Relaxed surfaces of Nb2C3Ti3N2 (R3m)

Miller indices refer to the conventional cell with roughly a = 3.0 Å, c = 38.9 Å. A slab's termination, or an adsorbate's site, needn't be the most stable one. Unless it was free, the lattice is the bulk crystal's, which may come from another functional.

A (01-12) slab (12 C, 8 N, 8 Nb and 12 Ti atoms), relaxed in r2SCAN with the first 16 atoms held:
40
Lattice="3.0521 0 0 0 12.8932 0 0 0 26.8372" pbc="T T F"
Ti 1.526 4.438 11.411
Nb 0 12.196 11.592
N 0 3.035 12.107
Ti 1.526 9.438 12.101
Nb 0 6.804 12.627
Ti 1.526 1.659 12.806
N 0 10.569 13.146
C 1.526 5.327 13.312
C 0 0.376 13.519
C 1.526 8.053 13.689
Ti 0 4.077 14.029
Nb 1.526 11.835 14.21
N 1.526 2.674 14.725
Ti 0 9.077 14.719
Nb 1.526 6.442 15.245
Ti 0 1.297 15.425
Nb 0 7.484 7.591
C 1.526 5.994 8.007
C 1.526 8.818 8.407
Ti 0 4.761 8.873
N 1.526 3.382 9.546
Ti 0 9.764 9.568
Nb 1.526 7.159 9.993
Ti 0 2.11 10.34
N 1.526 10.883 10.594
C 0 5.673 10.678
C 1.526 0.748 10.876
C 0 8.409 11.064
N 1.526 10.195 15.771
C 0 4.949 15.963
C 1.526 0.026 16.145
C 0 7.704 16.343
Ti 1.526 3.616 16.49
Nb 0 11.475 16.818
Ti 1.526 8.833 17.221
N 0 2.322 17.292
Ti 1.526 0.976 17.94
N 0 9.86 18.362
C 0 12.609 18.798
Nb 1.526 11.164 19.212

A (01-15) slab (15 C, 10 N, 10 Nb and 15 Ti atoms), relaxed in r2SCAN with the first 20 atoms held:
50
Lattice="3.0521 0 0 1.5261 13.5106 0 0 0 28.5131" pbc="T T F"
C 1.526 12.49 12.017
Nb 3.052 5.458 12.388
Ti 1.526 8.145 12.382
Nb 3.052 10.949 12.417
C 1.526 3.877 12.774
Ti 3.052 2.511 13.235
N 1.526 1 13.646
N 3.052 9.052 13.627
C 1.526 6.478 13.671
Ti 1.526 13.025 14.065
C 3.052 11.628 14.516
Nb 1.526 4.597 14.886
Ti 3.052 7.283 14.881
Nb 1.526 10.087 14.916
C 3.052 3.015 15.273
Ti 1.526 1.649 15.734
N 3.052 0.139 16.145
N 1.526 8.19 16.126
C 3.052 5.616 16.17
Ti 3.052 12.163 16.564
Nb 3.052 7.07 7.553
C 1.526 5.539 7.699
Ti 3.052 4.161 8.326
C 1.526 8.233 8.593
N 1.526 2.685 8.715
Ti 3.052 1.29 9.235
C 3.052 13.294 9.464
Nb 1.526 6.317 9.874
Ti 3.052 8.999 9.877
Nb 1.526 11.897 9.999
C 3.052 4.723 10.265
Ti 1.526 3.373 10.759
N 3.052 1.857 11.137
C 3.052 7.347 11.147
N 1.526 9.927 11.101
Ti 1.526 0.373 11.618
C 1.526 10.78 17.02
Ti 1.526 6.402 17.323
Nb 3.052 9.236 17.385
Nb 3.052 3.724 17.512
C 1.526 2.113 17.849
Ti 3.052 0.706 18.077
N 3.052 7.371 18.554
N 3.052 12.796 18.591
C 1.526 4.785 18.714
Ti 1.526 11.33 18.988
C 3.052 9.954 19.6
Ti 3.052 5.855 19.843
Nb 1.526 8.423 19.773
N 1.526 6.728 20.805

A (0 1 -1 11) slab (30 C, 20 N, 20 Nb and 30 Ti atoms), relaxed in r2SCAN with the first 30 atoms held:
100
Lattice="6.1042 0 0 1.5261 16.0331 0 0 0 25.3081" pbc="T T F"
Nb 1.526 12.499 10.769
Nb 4.578 12.499 10.769
N 1.526 1.091 10.961
N 4.578 1.091 10.961
Ti 3.052 15.053 11.601
Ti 6.104 15.053 11.601
C 3.052 13.067 12.307
C 6.104 13.067 12.307
Nb 3.052 1.673 12.509
Nb 6.104 1.673 12.509
C 1.526 3.262 12.608
C 4.578 3.262 12.608
Ti 3.052 4.73 12.616
Ti 6.104 4.73 12.616
N 1.526 6.273 12.681
N 4.578 6.273 12.681
C 1.526 9.277 12.749
C 4.578 9.277 12.749
Ti 3.052 7.836 12.761
Ti 6.104 7.836 12.761
Nb 3.052 10.901 12.875
Nb 6.104 10.901 12.875
N 1.526 15.526 13.067
N 4.578 15.526 13.067
Ti 1.526 13.455 13.707
Ti 4.578 13.455 13.707
C 1.526 11.47 14.412
C 4.578 11.47 14.412
Nb 1.526 0.076 14.614
Nb 4.578 0.076 14.614
Ti 4.577 2.183 7.699
C 4.578 0.275 8.091
C 3.052 15.985 8.154
C 1.526 6.399 8.324
Nb 3.077 4.94 8.428
Nb 6.08 4.938 8.428
C 4.578 6.419 8.383
C 1.508 12.483 8.431
C 4.596 12.484 8.428
N 1.525 9.423 8.517
N 4.578 9.418 8.504
Ti 3.049 7.955 8.6
Ti 6.107 7.952 8.597
Ti 3.052 11.001 8.598
Ti 6.104 10.993 8.597
Nb 3.052 14.095 8.715
Nb 6.103 14.076 8.699
N 3.109 2.703 8.829
N 6.047 2.702 8.829
Ti 0.065 0.598 9.403
Ti 2.987 0.598 9.405
C 1.516 14.643 10.183
C 4.589 14.643 10.182
Nb 1.526 3.213 10.354
Nb 4.579 3.256 10.428
C 3.049 4.852 10.515
C 6.107 4.852 10.515
Ti 1.526 6.309 10.578
Ti 4.577 6.32 10.593
N 3.05 7.881 10.566
N 6.107 7.881 10.564
C 3.054 10.886 10.622
C 6.103 10.882 10.627
Ti 1.525 9.459 10.677
Ti 4.578 9.459 10.679
C 3.051 1.665 14.736
C 6.105 1.667 14.731
Ti 1.529 3.115 14.694
Ti 4.575 3.114 14.694
N 3.054 4.668 14.812
N 6.102 4.67 14.811
Ti 1.525 6.244 14.79
Ti 4.579 6.262 14.811
C 3.049 7.689 14.875
C 6.107 7.689 14.873
Nb 1.524 9.296 14.978
Nb 4.581 9.343 15.058
N 3.039 13.964 15.137
N 6.117 13.965 15.138
Ti 3.102 11.903 15.913
Ti 6.056 11.904 15.913
C 3.032 9.853 16.626
C 6.125 9.853 16.627
Nb 4.577 14.508 16.593
Nb 1.528 14.57 16.615
Ti 3.052 1.565 16.769
Ti 6.104 1.589 16.76
Ti 3.054 4.601 16.779
Ti 6.102 4.605 16.779
C 1.508 0.045 16.909
C 4.595 0.045 16.908
N 1.524 3.113 16.862
N 4.58 3.11 16.854
C 1.526 6.117 17.013
Nb 3.022 7.616 16.977
Nb 6.134 7.617 16.979
C 4.578 6.142 17.055
N 4.58 12.65 17.102
N 1.527 12.314 17.193
Ti 1.528 10.46 17.738

A (01-18) slab (15 C, 10 N, 10 Nb and 15 Ti atoms), relaxed in r2SCAN with the first 18 atoms held:
50
Lattice="3.0521 0 0 0 14.5881 0 0 0 26.748" pbc="T T F"
Ti 1.526 6.156 11.214
C 0 4.703 11.418
Nb 1.526 3.116 11.549
C 0 13.085 12.018
N 1.526 1.039 12.415
Nb 0 11.023 12.893
C 1.526 9.398 13.003
Ti 0 7.974 13.223
Ti 1.526 13.67 13.348
N 1.526 6.415 13.369
Ti 0 4.879 13.528
C 1.526 3.426 13.732
Nb 0 1.839 13.863
C 1.526 11.808 14.333
N 0 14.35 14.73
Nb 1.526 9.746 15.207
C 0 8.121 15.317
Ti 1.526 6.697 15.538
C 0 0.815 7.521
C 1.526 11.932 8.289
Nb 0 13.582 8.302
Ti 1.526 1.557 8.625
Ti 0 10.499 8.645
N 1.526 8.932 8.774
C 1.526 5.931 9.036
Ti 0 7.485 9.05
Nb 0 4.464 9.323
C 1.526 14.349 9.702
N 0 2.351 10.065
Nb 1.526 12.303 10.608
C 0 10.688 10.672
Ti 1.526 9.271 10.915
Ti 0 0.426 11.029
N 0 7.7 11.021
N 0 5.137 15.719
Ti 0 12.337 15.665
Ti 1.526 3.595 15.816
Nb 1.526 0.566 16.143
C 0 2.16 16.052
C 0 10.485 16.73
N 1.526 13.102 16.999
Nb 0 8.371 17.435
Ti 0 5.36 17.691
C 1.526 6.897 17.717
N 1.526 3.894 17.96
Ti 0 2.377 18.077
Ti 1.526 11.365 18.097
C 1.526 0.901 18.441
Nb 0 13.946 18.357
N 0 12.105 19.127
